Relaxed crystal structures

KLuZnTe3 (Cmcm), relaxed in r2SCAN+rVV10:
{"group": "Cmcm", "cell": {"a": 4.302, "b": 15.408, "c": 11.421}, "sites": [["K", "4c", 0, 0.2481, 0.25], ["Lu", "4a", 0, 0, 0], ["Zn", "4c", 0, 0.5371, 0.25], ["Te", "4c", 0, 0.9301, 0.25], ["Te", "8f", 0, 0.3692, 0.558]]}

KAgHfTe3 (P21/m), relaxed in r2SCAN+rVV10:
{"group": "P2_1/m", "cell": {"a": 8.589, "b": 4.187, "c": 10.738, "beta": 109.72}, "sites": [["K", "2e", 0.258, 0.25, 0.2956], ["Ag", "2e", 0.0721, 0.25, 0.5989], ["Hf", "2e", 0.6948, 0.25, 0.1673], ["Te", "2e", 0.085, 0.25, 0.8602], ["Te", "2e", 0.5578, 0.25, 0.874], ["Te", "2e", 0.7239, 0.25, 0.4373]]}

CsLaMgTe3 (Cmcm), relaxed in r2SCAN+rVV10:
{"group": "Cmcm", "cell": {"a": 4.676, "b": 16.56, "c": 12.324}, "sites": [["Cs", "4c", 0, 0.2568, 0.25], ["La", "4a", 0, 0, 0], ["Mg", "4c", 0, 0.5396, 0.25], ["Te", "4c", 0, 0.9401, 0.25], ["Te", "8f", 0, 0.3723, 0.5592]]}

BaLaCuTe3 (Pnma), relaxed in r2SCAN+rVV10:
{"group": "Pnma", "cell": {"a": 11.927, "b": 4.52, "c": 14.762}, "sites": [["Ba", "4c", 0.2247, 0.25, 0.0031], ["La", "4c", 0.4854, 0.25, 0.7601], ["Cu", "4c", 0.2602, 0.25, 0.2835], ["Te", "4c", 0.0912, 0.25, 0.3987], ["Te", "4c", 0.2402, 0.25, 0.6806], ["Te", "4c", 0.4447, 0.25, 0.3844]]}

KMgSbTe3 (P21/m), relaxed in r2SCAN+rVV10:
{"group": "P2_1/m", "cell": {"a": 9.566, "b": 4.472, "c": 10.385, "beta": 105.91}, "sites": [["K", "2e", 0.203, 0.25, 0.2439], ["Mg", "2e", 0.0892, 0.25, 0.612], ["Sb", "2e", 0.6696, 0.25, 0.123], ["Te", "2e", 0.1125, 0.25, 0.885], ["Te", "2e", 0.5461, 0.25, 0.8404], ["Te", "2e", 0.7867, 0.25, 0.4754]]}

RbBiCdTe3 (Cmcm), relaxed in r2SCAN+rVV10:
{"group": "Cmcm", "cell": {"a": 4.568, "b": 15.838, "c": 11.836}, "sites": [["Rb", "4c", 0, 0.2508, 0.25], ["Bi", "4a", 0, 0, 0], ["Cd", "4c", 0, 0.5431, 0.25], ["Te", "4c", 0, 0.9317, 0.25], ["Te", "8f", 0, 0.3656, 0.5461]]}
